Relaxed point defects in Sr2GaSbO6 (I4/m)

Each is one defect in a periodic cell, named by the atoms that it adds and removes. Nearby atoms may have rearranged, and its site needn't be the most stable one. Unless it was free, the lattice is the bulk crystal's, which may come from another functional.

One interstitial H atom (Ga6HO36Sb6Sr12, charge +1), loosely relaxed in r2SCAN:
61
Lattice="8.303 -2.7677 -3.9807 2.7677 8.303 -3.9807 8.303 2.7677 3.9807" pbc="T T T"
O 11.085 5.548 -5.958
Sr 8.29 5.508 -5.94
Sr 13.828 5.517 -5.94
O 9.307 -1.024 -3.979
H 8.594 -0.35 -3.97
Sb 11.105 0.067 -3.984
O 7.32 0.991 -3.97
O 9.965 1.64 -3.998
Ga 8.326 2.723 -3.98
O 6.738 3.926 -3.961
O 12.29 3.96 -3.989
O 9.507 4.314 -3.992
O 15.055 4.31 -3.991
Sb 5.529 5.534 -3.983
Sb 11.073 5.509 -3.976
O 7.094 6.727 -3.991
O 12.607 6.763 -3.977
O 15.394 7.096 -3.971
O 4.334 7.158 -4.016
Ga 8.26 8.305 -3.97
Ga 19.31 8.25 -3.982
O 9.837 7.057 -3.901
O 5.551 0.009 -1.982
O 11.014 -0.001 -2.011
Sr 13.851 -0.003 -1.966
O 8.343 2.697 -1.967
O 2.746 2.769 -1.98
Sr 5.551 2.782 -1.978
Sr 11.088 2.791 -1.977
O 13.912 2.759 -1.979
Sr 8.316 5.528 -2.048
O 11.121 5.483 -1.998
Sr 13.843 5.543 -2.015
O 16.611 5.495 -2.02
Sr 2.766 5.55 -2.011
O 5.508 5.552 -2.017
Sr 11.061 8.274 -1.969
O 13.857 8.282 -1.973
O 8.239 8.353 -1.998
Sr 8.269 0.013 -1.717
O 7.106 4.33 -0.105
O 9.52 6.752 -0.104
Ga 11.091 0.007 0.009
O 3.834 1.172 -0.008
O 6.742 1.546 0.004
O 12.281 1.581 -0.022
Sb 13.897 2.746 0.004
Sb 8.307 2.778 0.013
O 4.403 3.943 0.023
O 9.884 3.984 0.009
O 12.738 4.349 0.007
Ga 5.536 5.533 -0.015
Ga 11.108 5.528 -0.01
O 12.264 7.113 -0.002
Sb 8.294 8.302 -0.02
O 9.871 9.469 -0.014
O 14.979 1.105 0.051
O 9.525 1.224 0.1
Sr 8.288 5.577 1.732
Sr 11.096 2.741 1.942
O 8.265 2.855 1.986

Hf in place of one Ga atom (Ga5HfO36Sb6Sr12, charge +1), loosely relaxed in r2SCAN:
60
Lattice="8.303 -2.7677 -3.9807 2.7677 8.303 -3.9807 8.303 2.7677 3.9807" pbc="T T T"
Sr 8.241 5.535 -5.931
O 11.069 5.534 -5.929
O 9.514 -1.148 -3.975
Sb 11.086 0.024 -3.977
O 7.11 1.185 -3.981
O 9.88 1.581 -3.968
Ga 8.309 2.763 -3.989
Ga 13.835 2.768 -3.982
O 6.738 3.944 -3.994
O 12.262 3.963 -3.992
O 9.495 4.341 -3.99
O 15.023 4.33 -3.971
Sb 5.555 5.507 -3.979
Sb 11.068 5.529 -3.955
O 7.11 6.724 -3.971
O 12.636 6.733 -3.978
O 4.387 7.087 -3.988
O 9.872 7.099 -3.997
O 15.416 7.102 -3.993
Ga 8.299 8.299 -3.983
O 5.522 0.003 -2.003
O 11.068 0.005 -2
Sr 13.779 0.003 -2.032
O 2.753 2.779 -1.973
Sr 5.542 2.769 -1.992
O 8.299 2.772 -1.992
Sr 11.066 2.778 -1.986
O 13.83 2.775 -1.98
Sr 16.595 2.825 -2.031
Sr 2.775 5.477 -1.951
O 5.536 5.528 -2.003
Sr 8.302 5.525 -1.997
O 11.069 5.531 -1.99
Sr 13.827 5.534 -1.99
O 16.615 5.525 -2.01
Sr 11.069 8.242 -2.034
Sr 5.59 8.299 -1.951
O 8.302 8.298 -1.984
O 13.849 8.298 -1.981
Sr 8.299 0.06 -1.95
Ga 11.07 0.003 0
O 3.954 1.202 0.008
O 9.498 1.204 0.013
O 14.983 1.217 0.002
O 6.734 1.57 -0.004
O 12.259 1.579 -0.011
Sb 8.301 2.775 -0.027
Sb 13.814 2.796 -0.004
O 4.345 3.974 -0.012
O 9.874 3.962 0.007
O 7.105 4.34 0.011
O 12.63 4.359 0.013
Ga 11.059 5.542 0.005
O 9.487 6.72 -0.013
O 12.258 7.119 -0.004
Sb 8.283 8.279 -0.007
O 9.856 9.45 -0.007
O 8.302 2.769 1.947
Sr 11.128 2.77 1.949
Hf 8.301 2.767 3.98

Hf in place of one Ga atom (Ga5HfO36Sb6Sr12, charge +1), loosely relaxed in HSE06:
60
Lattice="8.303 -2.7677 -3.9807 2.7677 8.303 -3.9807 8.303 2.7677 3.9807" pbc="T T T"
Sr 8.235 5.533 -5.929
O 11.062 5.526 -5.936
Sr 13.893 5.536 -5.929
O 9.508 -1.153 -3.973
Sb 11.079 0.02 -3.979
O 7.104 1.179 -3.982
O 9.881 1.577 -3.967
Ga 8.306 2.761 -3.987
O 6.732 3.952 -3.991
O 12.259 3.967 -3.992
O 9.498 4.343 -3.985
O 15.031 4.333 -3.968
Sb 5.552 5.514 -3.978
Sb 11.067 5.525 -3.964
O 7.107 6.722 -3.976
O 12.628 6.729 -3.981
O 4.384 7.093 -3.987
O 9.875 7.094 -3.997
O 15.421 7.097 -3.993
O 5.53 0.008 -2.01
O 11.077 0.009 -2.007
O 2.745 2.771 -1.969
Sr 5.534 2.771 -1.99
O 8.289 2.764 -1.982
Sr 11.063 2.779 -1.986
O 13.822 2.766 -1.974
Sr 16.592 2.833 -2.034
O 5.545 5.537 -2.009
Sr 8.305 5.523 -1.996
O 11.079 5.54 -2.001
Sr 13.836 5.531 -1.992
O 16.623 5.532 -2.014
Sr 11.069 8.244 -2.036
O 8.293 8.293 -1.975
O 13.841 8.293 -1.973
Sr 8.301 0.061 -1.948
Sr 2.776 5.47 -1.948
Ga 5.532 -0.002 -0.002
Ga 11.069 0.001 0
O 3.949 1.206 0.009
O 9.495 1.209 0.013
O 14.986 1.211 0.002
O 6.741 1.573 -0.001
O 12.262 1.581 -0.006
Sb 8.302 2.776 -0.02
Sb 13.817 2.789 -0.005
O 4.337 3.971 -0.015
O 9.87 3.96 0.002
O 7.11 4.335 0.01
O 12.636 4.351 0.009
Ga 5.533 5.535 -0.001
Ga 11.063 5.542 0.004
O 9.486 6.725 -0.015
O 12.264 7.125 -0.001
Sb 8.289 8.284 -0.002
O 9.861 9.455 -0.01
Sr 5.476 2.768 1.945
Sr 11.134 2.77 1.945
O 8.308 2.778 1.952
Hf 8.301 2.768 3.979

Hf in place of one Ga atom (Ga5HfO36Sb6Sr12, atomic moments summing to 0.9 μB), loosely relaxed in HSE06:
60
Lattice="8.303 -2.7677 -3.9807 2.7677 8.303 -3.9807 8.303 2.7677 3.9807" pbc="T T T"
Sr 8.234 5.534 -5.923
O 11.066 5.536 -5.94
Sr 13.904 5.539 -5.923
O 9.487 -1.13 -3.973
Sb 11.08 0.024 -3.975
O 7.119 1.173 -3.983
O 9.888 1.592 -3.955
Ga 8.309 2.766 -3.989
Ga 13.837 2.773 -3.982
O 6.728 3.94 -4.006
O 12.258 3.969 -4.002
O 15.026 4.34 -3.971
O 9.493 4.355 -3.99
Sb 5.554 5.518 -3.982
Sb 11.068 5.534 -3.962
O 7.122 6.717 -3.966
O 12.644 6.729 -3.975
O 4.41 7.127 -3.984
O 9.887 7.112 -3.996
O 15.434 7.118 -3.985
O 5.528 0.004 -2.003
O 11.067 0.002 -1.998
Sr 13.771 0.006 -2.042
O 2.739 2.787 -1.972
Sr 5.539 2.781 -1.989
O 8.289 2.779 -1.992
Sr 11.065 2.788 -1.991
O 13.828 2.782 -1.975
Sr 16.587 2.84 -2.044
O 5.539 5.53 -2.008
Sr 8.306 5.523 -1.995
O 11.079 5.532 -1.992
Sr 13.831 5.531 -1.99
O 16.631 5.529 -2.013
Sr 11.067 8.239 -2.039
O 8.302 8.308 -1.986
O 13.846 8.309 -1.98
Sr 8.302 0.074 -1.949
Sr 2.78 5.47 -1.939
Ga 5.532 0 -0.002
Ga 11.071 0.008 -0.001
Hf 16.604 0.004 -0.003
O 3.94 1.196 -0.001
O 9.486 1.2 0.01
O 14.965 1.19 0
O 6.729 1.581 -0.002
O 12.252 1.593 -0.016
Sb 8.303 2.777 -0.023
Sb 13.817 2.795 -0.001
O 4.343 3.975 -0.01
O 9.878 3.957 0.001
O 7.11 4.342 0.017
O 12.64 4.371 0.026
Ga 11.061 5.547 0.004
O 9.479 6.717 -0.027
O 12.25 7.142 -0.006
Sb 8.292 8.288 -0.01
O 9.888 9.439 -0.011
Sr 11.137 2.782 1.937
O 8.312 2.782 1.955
